Relaxed structures: P63mc CdSe(11-20) on I4/mmm CaO2(001)

1 cell of CdSe(11-20) on 5 of CaO2(001), with [1-100] along [120]; the film is strained by +3.8% and −2.4% in the plane and −0.4% along its normal. The learned potential PET-MAD placed the film on the substrate, for up to three pairs of terminations. DFT then relaxed up to 6 Å on each side of the interface, with the rest of the substrate held and the rest of the film rigid, and the same atoms of each slab alone.

The interface (30 Ca, 22 Cd, 60 O and 22 Se atoms), relaxed in r2SCAN+rVV10:
134
Lattice="3.2731 6.5462 0 -6.5462 3.2731 0 0 0 56" pbc="T T F"
O -3.276 3.264 6.78
O -0.002 3.264 6.78
O -3.276 6.537 6.78
O -0.003 6.537 6.78
O -3.276 9.81 6.78
Ca -1.639 1.629 7.602
Ca -4.912 4.902 7.602
Ca -1.639 4.902 7.602
Ca 1.634 4.902 7.602
Ca -1.639 8.175 7.602
O -3.273 3.267 8.289
O 0 3.267 8.289
O -3.273 6.54 8.289
O 0 6.54 8.289
O -3.273 9.813 8.289
O -1.651 1.641 10.142
O -4.924 4.914 10.142
O -1.651 4.914 10.142
O 1.622 4.914 10.142
O -1.651 8.188 10.142
Ca -3.283 3.274 10.904
Ca -0.01 3.274 10.904
Ca -3.283 6.547 10.904
Ca -0.01 6.547 10.904
Ca 3.264 6.547 10.904
O -1.637 1.637 11.639
O -4.91 4.91 11.639
O -1.637 4.91 11.639
O 1.637 4.91 11.639
O -1.637 8.183 11.639
O 0 0 13.453
O -3.273 3.273 13.453
O 0 3.273 13.453
O -3.273 6.546 13.453
O 0 6.546 13.453
Ca -1.637 1.637 14.204
Ca -4.91 4.91 14.204
Ca -1.637 4.91 14.204
Ca 1.637 4.91 14.204
Ca -1.637 8.183 14.204
O 0 0 14.956
O -3.273 3.273 14.956
O 0 3.273 14.956
O -3.273 6.546 14.956
O 0 6.546 14.956
O -1.637 1.637 16.77
O -4.91 4.91 16.77
O -1.637 4.91 16.77
O 1.637 4.91 16.77
O -1.637 8.183 16.77
Ca 0 0 17.521
Ca -3.273 3.273 17.521
Ca 0 3.273 17.521
Ca -3.273 6.546 17.521
Ca 0 6.546 17.521
O -1.637 1.637 18.273
O -4.91 4.91 18.273
O -1.637 4.91 18.273
O 1.637 4.91 18.273
O -1.637 8.183 18.273
O 0 0 20.087
O -3.273 3.273 20.087
O 0 3.273 20.087
O -3.273 6.546 20.087
O 0 6.546 20.087
Ca -1.638 1.624 20.8
Ca -4.913 4.888 20.838
Ca -1.631 4.879 20.839
Ca 1.629 4.885 20.858
Ca -1.632 8.168 20.859
O -3.258 3.234 21.582
O -0.011 3.218 21.582
O -3.272 6.483 21.573
O 0.007 6.51 21.578
O 3.258 6.525 21.577
O -1.641 8.161 23.341
O -4.907 4.91 23.44
O 1.636 4.931 23.371
O -1.626 1.656 23.541
O -1.635 4.89 23.467
Ca -3.277 6.549 24.006
Ca -0.006 6.538 24.101
Ca -3.266 9.812 24.068
Ca -3.285 3.264 24.214
Ca 0.004 3.284 24.271
O -1.651 8.163 24.844
O -4.916 4.902 24.947
O 1.66 4.908 24.874
O -1.662 4.919 24.974
O -1.65 1.595 25.053
Se -3.958 2.757 27.464
Se 0.537 3.581 27.454
Cd -1.518 2.119 27.928
Cd -4.066 5.262 27.985
Cd 0.201 4.946 29.668
Se -2.223 6.106 29.682
Se 2.184 6.715 29.667
Cd -1.975 8.745 29.681
Cd -1.422 1.651 31.846
Se -3.828 2.834 31.841
Se 0.553 3.428 31.831
Cd -3.609 5.481 31.859
Cd 0.223 4.923 33.99
Se -2.183 6.111 33.99
Se 2.197 6.686 33.99
Cd -1.956 8.749 33.991
Cd -1.414 1.65 36.145
Se -3.819 2.837 36.145
Se 0.56 3.413 36.145
Cd -3.592 5.476 36.146
Cd 0.223 4.923 38.299
Se -2.183 6.111 38.3
Se 2.197 6.686 38.3
Cd -1.956 8.749 38.301
Cd -1.414 1.65 40.454
Se -3.819 2.837 40.455
Se 0.56 3.413 40.454
Cd -3.592 5.476 40.456
Cd 0.223 4.923 42.609
Se -2.183 6.111 42.61
Se 2.197 6.686 42.609
Cd -1.956 8.749 42.611
Cd -1.436 1.674 44.72
Cd -3.625 5.482 44.722
Se -3.85 2.838 44.781
Se 0.542 3.44 44.781
Se -2.232 6.104 46.897
Se 2.175 6.734 46.897
Cd 0.219 4.942 46.98
Cd -1.969 8.746 46.98
Cd -1.587 2.209 48.512
Cd -4.139 5.284 48.518
Se -3.988 2.803 49.206
Se 0.488 3.573 49.205

The strained slab of P63mc CdSe(11-20) alone (22 Cd and 22 Se atoms), relaxed in r2SCAN+rVV10:
44
Lattice="3.2731 6.5462 0 -6.5462 3.2731 0 0 0 35.84" pbc="T T F"
Se -3.984 2.798 7.014
Se 0.494 3.568 7.015
Cd -1.582 2.204 7.708
Cd -4.133 5.279 7.702
Cd 0.224 4.938 9.239
Cd -1.963 8.742 9.24
Se -2.226 6.1 9.324
Se 2.18 6.729 9.323
Se -3.844 2.834 11.44
Se 0.548 3.436 11.438
Cd -1.431 1.67 11.498
Cd -3.62 5.477 11.497
Cd 0.228 4.918 13.61
Se -2.177 6.106 13.61
Se 2.202 6.682 13.61
Cd -1.951 8.744 13.611
Cd -1.409 1.645 15.764
Se -3.814 2.833 15.765
Se 0.566 3.409 15.765
Cd -3.587 5.471 15.766
Cd 0.228 4.918 17.919
Se -2.177 6.106 17.92
Se 2.202 6.682 17.919
Cd -1.951 8.744 17.921
Cd -1.409 1.645 20.074
Se -3.814 2.833 20.075
Se 0.566 3.409 20.074
Cd -3.587 5.471 20.076
Cd 0.228 4.918 22.229
Se -2.177 6.106 22.23
Se 2.202 6.682 22.229
Cd -1.951 8.744 22.23
Cd -1.431 1.67 24.34
Cd -3.62 5.477 24.342
Se -3.845 2.834 24.401
Se 0.547 3.436 24.401
Se -2.227 6.099 26.517
Se 2.18 6.729 26.517
Cd 0.224 4.938 26.6
Cd -1.964 8.742 26.6
Cd -1.582 2.204 28.131
Cd -4.133 5.28 28.138
Se -3.983 2.799 28.826
Se 0.493 3.568 28.825
